Relaxed structures: R-3m B6P(10-11) on P-4m2 CdZnTe2(112) [zincblende (110)]

2 cells of B6P(10-11) on 1 of CdZnTe2(112), with [1-210] along [1-10]; the film is strained by +4.9% and +4.0% in the plane and −1.6% along its normal. The learned potential PET-MAD placed the film on the substrate, for up to three pairs of terminations. DFT then relaxed up to 6 Å on each side of the interface, with the rest of the substrate held and the rest of the film rigid, and the same atoms of each slab alone.

The interface (96 B, 10 Cd, 16 P, 20 Te and 10 Zn atoms), relaxed in r2SCAN+rVV10:
152
Lattice="6.2657 0 0 0 8.9427 0 0 0 53.76" pbc="T T F"
Te 1.535 8.486 6.869
Te 1.324 4.248 7.033
Cd 2.679 1.925 7.683
Zn 2.688 6.335 7.722
Zn 0.023 4.149 9.314
Te 4.729 6.304 9.314
Cd 0.087 8.62 9.275
Te 4.747 1.997 9.511
Te 1.564 4.096 11.498
Zn 3.133 1.951 11.612
Cd 3.133 6.423 11.612
Te 1.566 8.753 11.705
Te 4.699 1.897 13.755
Cd 0 4.228 13.847
Zn 0 8.699 13.847
Te 4.699 6.558 13.94
Te 1.566 8.645 15.99
Cd 3.133 2.033 16.083
Zn 3.133 6.504 16.083
Te 1.566 4.362 16.175
Te 4.699 6.45 18.225
Zn 0 4.309 18.318
Cd 0 8.78 18.318
Te 4.699 2.167 18.411
Te 1.566 4.255 20.461
Zn 3.133 2.114 20.553
Cd 3.133 6.585 20.553
Te 1.566 8.915 20.646
Cd 6.098 4.312 22.648
Te 4.599 1.988 22.809
Zn 6.263 8.876 22.764
Te 4.715 6.726 22.88
Te 1.617 4.49 24.792
Te 1.517 8.774 24.932
Zn 3.092 6.665 24.973
Cd 3.044 2.15 25.257
Zn 0.31 4.559 26.979
Te 4.626 6.335 27.157
Cd 0.606 8.086 27.501
Te 4.43 2.723 27.736
P 4.285 0.575 28.97
P 1.129 4.187 29.074
B 4.285 5.807 29.387
B 1.131 8.911 29.45
B 4.263 4.029 29.612
B 1.129 1.873 29.693
B 2.59 0.79 30.012
B 2.789 4.914 29.97
B 5.758 4.885 30.021
B 5.942 0.784 30.052
B 3.232 6.611 30.708
B 5.309 6.602 30.727
B 0.195 8.099 30.826
B 2.086 8.1 30.801
B 0.06 2.183 31.07
B 2.202 2.187 31.054
B 3.325 3.542 31.065
B 5.19 3.533 31.086
B 2.811 5.122 31.737
B 2.586 0.619 31.788
B 5.958 0.615 31.811
B 5.706 5.113 31.761
B 4.261 6.12 32.157
B 1.139 1.555 32.351
B 1.14 8.691 32.408
B 4.254 4.3 32.463
P 4.266 0.491 32.793
P 1.13 4.994 32.767
P 1.137 2.865 33.744
P 4.266 7.341 33.682
B 4.265 3.621 34.045
B 1.132 8.092 34.045
B 4.266 1.783 34.233
B 1.133 6.255 34.233
B 2.841 2.767 34.699
B 5.697 2.751 34.702
B 2.564 7.222 34.702
B 5.974 7.238 34.699
B 3.282 4.303 35.521
B 5.244 4.302 35.518
B 0.15 8.774 35.521
B 2.111 8.773 35.518
B 3.285 1.237 35.629
B 5.244 1.233 35.63
B 0.152 5.708 35.629
B 2.111 5.704 35.63
B 2.832 2.786 36.447
B 5.689 2.772 36.449
B 2.556 7.243 36.449
B 5.965 7.258 36.447
B 4.264 3.754 36.916
B 1.131 8.226 36.916
B 4.262 1.917 37.104
B 1.129 6.388 37.104
P 1.131 2.666 37.44
P 4.264 7.138 37.44
P 1.13 0.557 38.37
P 4.263 5.029 38.37
B 4.265 1.307 38.706
B 1.132 5.778 38.706
B 1.133 3.941 38.894
B 4.266 8.412 38.894
B 5.697 0.437 39.363
B 2.841 0.453 39.361
B 2.564 4.909 39.363
B 5.974 4.925 39.361
B 3.282 1.989 40.182
B 5.244 1.988 40.179
B 0.15 6.46 40.182
B 2.111 6.459 40.179
B 0.152 3.395 40.29
B 2.111 3.39 40.291
B 3.285 7.866 40.29
B 5.244 7.862 40.291
B 2.832 0.473 41.108
B 5.689 0.458 41.11
B 2.556 4.93 41.11
B 5.965 4.944 41.108
B 4.264 1.44 41.577
B 1.131 5.912 41.577
B 1.129 4.074 41.765
B 4.262 8.546 41.765
P 1.131 0.352 42.101
P 4.264 4.824 42.101
P 4.266 2.716 43.013
P 1.134 7.188 43.013
B 1.131 3.441 43.385
B 4.264 7.912 43.385
B 1.132 1.627 43.56
B 4.264 6.099 43.56
B 2.588 2.595 44.013
B 5.944 2.595 44.015
B 2.811 7.066 44.015
B 5.721 7.067 44.013
B 0.076 1.053 44.921
B 2.189 1.052 44.922
B 0.148 4.13 44.863
B 2.115 4.132 44.861
B 3.209 5.524 44.921
B 5.322 5.523 44.922
B 3.281 8.602 44.863
B 5.248 8.603 44.861
B 2.658 2.603 45.786
B 5.874 2.605 45.785
B 2.741 7.076 45.785
B 5.79 7.074 45.786
B 1.134 3.404 46.129
B 4.267 7.875 46.129
B 1.134 1.765 46.163
B 4.267 6.236 46.163
P 4.266 2.682 46.913
P 1.133 7.153 46.913

The strained slab of R-3m B6P(10-11) alone (96 B and 16 P atoms), relaxed in r2SCAN+rVV10:
112
Lattice="6.2657 0 0 0 8.9427 0 0 0 32" pbc="T T F"
P 4.255 1.685 6.951
P 1.122 4.058 6.964
B 1.122 0.275 7.634
B 4.255 5.475 7.618
B 1.122 2.099 7.737
B 4.255 3.658 7.739
B 2.639 1.009 7.987
B 5.87 1.009 7.988
B 2.739 4.713 8.001
B 5.771 4.712 8.001
B 3.223 6.545 8.665
B 5.287 6.545 8.665
B 0.152 8.13 8.735
B 2.092 8.13 8.735
B 0.087 2.222 9.193
B 2.157 2.222 9.192
B 3.308 3.524 9.241
B 5.201 3.524 9.241
B 2.581 0.616 9.781
B 5.929 0.616 9.782
B 2.794 5.121 9.773
B 5.715 5.121 9.773
B 4.255 6.131 10.158
B 1.123 1.495 10.407
B 1.122 8.665 10.386
B 4.255 4.355 10.524
P 4.254 0.49 10.797
P 1.121 5.005 10.79
P 4.257 7.351 11.684
P 1.124 2.848 11.767
B 4.255 3.622 12.063
B 1.122 8.093 12.063
B 4.255 1.784 12.251
B 1.123 6.255 12.251
B 2.831 2.768 12.718
B 5.687 2.752 12.72
B 2.554 7.223 12.72
B 5.964 7.239 12.718
B 3.272 4.303 13.539
B 5.234 4.302 13.536
B 0.139 8.775 13.539
B 2.101 8.774 13.536
B 3.274 1.238 13.647
B 5.234 1.234 13.648
B 0.141 5.709 13.647
B 2.101 5.705 13.648
B 2.822 2.787 14.466
B 5.679 2.773 14.467
B 2.546 7.244 14.467
B 5.955 7.258 14.466
B 4.253 3.755 14.934
B 1.12 8.226 14.934
B 4.252 1.917 15.123
B 1.119 6.389 15.123
P 1.121 2.667 15.458
P 4.253 7.138 15.458
P 1.119 0.558 16.388
P 4.252 5.029 16.388
B 4.255 1.308 16.724
B 1.122 5.779 16.724
B 1.123 3.942 16.912
B 4.255 8.413 16.912
B 5.687 0.438 17.381
B 2.831 0.454 17.379
B 2.554 4.909 17.381
B 5.964 4.925 17.379
B 3.272 1.99 18.201
B 5.234 1.989 18.197
B 0.139 6.461 18.201
B 2.101 6.46 18.197
B 0.141 3.395 18.308
B 2.101 3.391 18.309
B 3.274 7.867 18.308
B 5.234 7.863 18.309
B 2.822 0.473 19.127
B 5.679 0.459 19.128
B 2.546 4.931 19.128
B 5.955 4.945 19.127
B 4.253 1.441 19.595
B 1.12 5.913 19.595
B 1.119 4.075 19.784
B 4.252 8.546 19.784
P 1.121 0.353 20.119
P 4.253 4.825 20.119
P 4.256 2.717 21.031
P 1.123 7.189 21.031
B 1.121 3.442 21.403
B 4.254 7.913 21.403
B 1.121 1.628 21.578
B 4.254 6.099 21.578
B 2.577 2.596 22.031
B 5.934 2.596 22.033
B 2.801 7.067 22.033
B 5.71 7.067 22.031
B 0.066 1.054 22.939
B 2.179 1.053 22.94
B 0.138 4.131 22.882
B 2.105 4.133 22.88
B 3.198 5.525 22.939
B 5.311 5.524 22.94
B 3.271 8.602 22.882
B 5.238 8.604 22.88
B 2.647 2.603 23.804
B 5.864 2.606 23.804
B 2.731 7.077 23.804
B 5.78 7.075 23.804
B 1.123 3.405 24.147
B 4.256 7.876 24.147
B 1.123 1.766 24.181
B 4.256 6.237 24.181
P 4.256 2.682 24.931
P 1.123 7.154 24.931
